Relaxed structures from a DFT study of O on Si's site at the stacking fault on (0001) in TaSi2 (P6222)

They can include metastable forms and reference structures, such as a clean host or a free molecule. Learned potentials proposed many of the starting structures, and made any amorphous part.

A guest at one site (OSi95Ta48), relaxed in r2SCAN:
144
Lattice="9.5525 0 0 -4.7762 8.2727 0 -1.1941 2.0682 26.3505" pbc="T T T"
Si 1.09 0.646 1.036
Si 5.883 0.705 1.032
Ta 3.499 2.021 1.035
Ta 8.283 2.089 1.033
Si 1.25 3.491 1.043
Si 3.63 4.736 0.992
Si -1.217 4.839 1.04
Ta 1.19 6.202 1.045
Ta -3.596 6.26 1.028
Si -1.132 7.612 1.034
Si 3.616 7.608 1.035
O 6.483 3.142 1.961
Si -0.014 1.31 3.217
Si 4.768 1.302 3.223
Si 2.393 2.826 3.221
Ta 0.009 4.137 3.239
Ta 4.847 4.087 3.16
Si 2.445 5.417 3.194
Si -2.37 5.504 3.199
Si 0.003 6.958 3.227
Si 4.775 6.959 3.218
Ta 2.388 8.245 3.235
Ta -2.391 8.266 3.215
Si 7.29 2.746 3.374
Si 3.643 0.648 5.41
Si 8.425 0.646 5.425
Ta 1.199 2.072 5.411
Ta 5.977 2.057 5.429
Si 3.563 3.474 5.387
Si 1.279 4.796 5.414
Si 6.055 4.772 5.383
Ta -1.185 6.2 5.419
Ta 3.604 6.195 5.4
Si -3.633 7.614 5.409
Si 1.141 7.612 5.415
Si -1.215 3.506 5.478
Si 1.139 0.653 7.6
Si 5.917 0.653 7.61
Ta -1.182 2.06 7.621
Ta 3.592 2.066 7.6
Si 1.266 3.474 7.602
Si 6.042 3.478 7.602
Si -1.244 4.805 7.623
Si 3.536 4.789 7.593
Ta -3.575 6.198 7.599
Ta 1.202 6.2 7.607
Si -1.127 7.614 7.603
Si 3.647 7.6 7.601
Si 0.007 1.28 9.789
Si 4.781 1.284 9.784
Si 2.395 2.844 9.784
Si 7.166 2.846 9.788
Ta 0.009 4.131 9.803
Ta 4.782 4.135 9.799
Si -2.385 5.423 9.79
Si 2.398 5.418 9.784
Si 0.004 6.985 9.787
Si 4.783 6.98 9.783
Ta -2.382 8.271 9.802
Ta 2.394 8.267 9.802
Ta 1.197 2.067 11.937
Ta 5.972 2.066 11.939
Ta -1.191 6.203 11.939
Ta 3.585 6.203 11.937
Si -1.203 3.341 11.99
Si 3.575 3.342 11.99
Si 1.209 4.93 11.99
Si 5.984 4.929 11.991
Si -3.591 7.478 11.989
Si 1.185 7.479 11.99
Si -1.179 9.066 11.99
Si 3.596 9.065 11.99
Si 2.391 1.352 14.223
Si 7.166 1.353 14.223
Si -0.003 2.784 14.223
Si 4.775 2.783 14.223
Ta -2.388 4.136 14.208
Ta 2.389 4.137 14.207
Si 0.003 5.488 14.224
Si 4.779 5.488 14.223
Si -2.391 6.921 14.223
Si 2.386 6.921 14.223
Ta -4.776 8.273 14.206
Ta 0 8.272 14.208
Si -1.221 3.371 16.443
Si 3.555 3.372 16.442
Si 1.216 4.905 16.441
Si 5.993 4.906 16.444
Si -3.61 7.508 16.442
Si 1.167 7.508 16.443
Si -1.172 9.041 16.442
Si 3.604 9.042 16.442
Ta 1.192 2.071 16.49
Ta 5.968 2.071 16.49
Ta -1.197 6.207 16.49
Ta 3.58 6.206 16.49
Si 2.45 2.732 18.641
Si 7.226 2.733 18.641
Ta -0.008 4.142 18.634
Ta 4.769 4.142 18.636
Si -2.462 5.556 18.644
Si 2.313 5.552 18.641
Si 0.062 6.866 18.642
Si 4.838 6.87 18.641
Ta -2.395 8.278 18.634
Ta 2.381 8.28 18.635
Si -4.853 9.69 18.64
Si -0.075 9.688 18.64
Si -0.072 2.731 20.822
Si 4.707 2.726 20.824
Ta 2.376 4.144 20.825
Ta 7.152 4.144 20.826
Si 0.043 5.555 20.829
Si 4.822 5.561 20.821
Si -2.46 6.871 20.832
Si 2.318 6.866 20.821
Ta -0.011 8.275 20.825
Ta 4.763 8.282 20.825
Si -2.343 9.691 20.821
Si 2.428 9.696 20.825
Ta 1.181 2.07 23.006
Ta 5.948 2.085 23.02
Si -1.207 3.391 23.019
Si 3.568 3.391 23.01
Si 1.18 4.899 23.024
Si 5.954 4.907 23.009
Ta -1.216 6.215 23.024
Ta 3.566 6.209 23.002
Si -3.624 7.516 23.04
Si 1.18 7.518 23.013
Si -1.205 9.03 23.009
Si 3.567 9.037 23.009
Si 2.434 2.718 25.191
Si 7.206 2.731 25.211
Ta -0.022 4.147 25.218
Ta 4.774 4.112 25.154
Si 2.383 5.529 25.218
Si -2.507 5.569 25.237
Si 0.059 6.859 25.206
Ta -2.401 8.279 25.193
Ta 2.383 8.275 25.189
Si -4.845 9.678 25.176
Si -0.082 9.683 25.207
Si 4.796 6.815 25.264

A guest at one site (OSi95Ta48), relaxed in r2SCAN:
144
Lattice="9.5525 0 0 -4.7762 8.2727 0 -1.1941 2.0682 26.3505" pbc="T T T"
Si 1.136 0.658 1.03
Si 5.906 0.662 1.034
Ta -1.188 2.074 1.029
Ta 3.587 2.159 0.973
Si 1.191 3.472 1.011
Si 6.04 3.481 1.036
Si -1.254 4.798 1.038
Ta -3.561 6.221 1.048
Si 3.646 7.61 1.029
Si -1.141 7.684 1.006
Ta 1.187 6.216 1.053
Si 3.531 4.948 1.189
Si -0.004 1.321 3.222
Si 4.761 1.351 3.199
Si 7.168 2.834 3.222
Si 2.389 2.863 3.194
Ta 4.781 4.149 3.245
Ta -0.003 4.15 3.234
Si -2.389 5.456 3.226
Si -0.019 6.985 3.227
Si 4.778 6.977 3.238
Ta -2.392 8.301 3.216
Ta 2.38 8.277 3.227
Si 2.346 5.47 3.29
Si 3.637 0.673 5.406
Si 8.416 0.666 5.413
Ta 1.194 2.081 5.405
Ta 5.964 2.082 5.407
Si -1.26 3.491 5.416
Si 3.513 3.494 5.416
Si 1.236 4.798 5.437
Si 6.028 4.805 5.423
Ta -1.198 6.217 5.414
Ta 3.581 6.223 5.428
Si -3.635 7.632 5.414
Si 1.129 7.633 5.415
Si 1.131 0.672 7.598
Si 5.908 0.672 7.6
Ta -1.197 2.078 7.606
Ta 3.579 2.078 7.604
Si 1.25 3.483 7.607
Si 6.027 3.485 7.601
Si -1.259 4.804 7.603
Si 3.519 4.805 7.605
Ta -3.583 6.216 7.606
Ta 1.191 6.219 7.608
Si -1.137 7.628 7.6
Si 3.642 7.627 7.605
Si -0.003 1.292 9.784
Si 4.773 1.293 9.784
Si 2.385 2.855 9.788
Si 7.16 2.857 9.786
Ta -0.004 4.143 9.8
Ta 4.773 4.142 9.8
Si -2.391 5.429 9.784
Si 2.386 5.43 9.785
Si -0.006 6.993 9.786
Si 4.772 6.992 9.786
Ta -2.392 8.28 9.798
Ta 2.385 8.279 9.799
Ta 1.192 2.069 11.937
Ta 5.969 2.069 11.936
Ta -1.196 6.205 11.936
Ta 3.581 6.205 11.937
Si -1.207 3.343 11.989
Si 3.571 3.343 11.989
Si 1.204 4.931 11.99
Si 5.981 4.931 11.99
Si -3.593 7.48 11.989
Si 1.182 7.48 11.989
Si -1.184 9.067 11.989
Si 3.592 9.067 11.989
Si 2.39 1.346 14.223
Si 7.166 1.345 14.222
Si -0.006 2.779 14.223
Si 4.77 2.779 14.223
Ta 2.386 4.13 14.205
Ta 7.163 4.13 14.206
Si 0.002 5.482 14.221
Si 4.776 5.484 14.222
Si -2.393 6.918 14.223
Si 2.383 6.916 14.224
Ta -0.002 8.268 14.206
Ta 4.774 8.267 14.205
Si -1.222 3.358 16.442
Si 3.555 3.36 16.442
Si 1.215 4.893 16.442
Si 5.993 4.894 16.441
Si -3.609 7.497 16.442
Si 1.164 7.496 16.446
Si -1.171 9.033 16.443
Si 3.604 9.029 16.441
Ta 1.191 2.058 16.487
Ta 5.968 2.058 16.488
Ta -1.196 6.196 16.486
Ta 3.58 6.195 16.489
Si 2.454 2.712 18.637
Si 7.231 2.708 18.639
Ta -0.003 4.121 18.633
Ta 4.774 4.123 18.632
Si -2.454 5.535 18.636
Si 2.315 5.534 18.637
Si 0.063 6.842 18.647
Si 4.845 6.85 18.64
Ta -2.386 8.262 18.633
Ta 2.386 8.259 18.634
Si -4.844 9.665 18.641
Si -0.065 9.669 18.645
Si -0.056 2.705 20.82
Si 4.721 2.707 20.833
Ta 2.39 4.121 20.813
Ta 7.167 4.124 20.816
Si 4.826 5.533 20.819
Si -2.441 6.85 20.818
Si 2.326 6.838 20.82
Ta -0.002 8.25 20.834
Ta 4.771 8.246 20.83
Si -2.328 9.675 20.822
Si 2.439 9.672 20.829
Si 0.075 5.516 20.85
Ta 5.971 2.046 23.033
Ta 1.193 2.065 23.005
Si -1.185 3.375 22.988
Si 3.572 3.438 23.029
Si 5.981 4.887 23.003
Ta -1.194 6.193 23.007
Ta 3.602 6.217 22.969
Si -3.57 7.499 23.018
Si 1.205 7.454 23.048
Si -1.195 9.032 23.019
Si 3.583 9.015 23.023
Si 1.251 4.886 23.078
Si 7.252 2.693 25.2
Si 2.44 2.85 25.155
Ta -0.045 4.1 25.192
Ta 4.858 4.091 25.197
Si -2.446 5.557 25.198
Si 4.805 6.814 25.195
Si 0.001 6.871 25.204
Ta 2.405 8.2 25.197
Ta -2.386 8.274 25.208
Si -4.817 9.671 25.199
Si -0.069 9.681 25.207
O 2.395 6.114 26.13
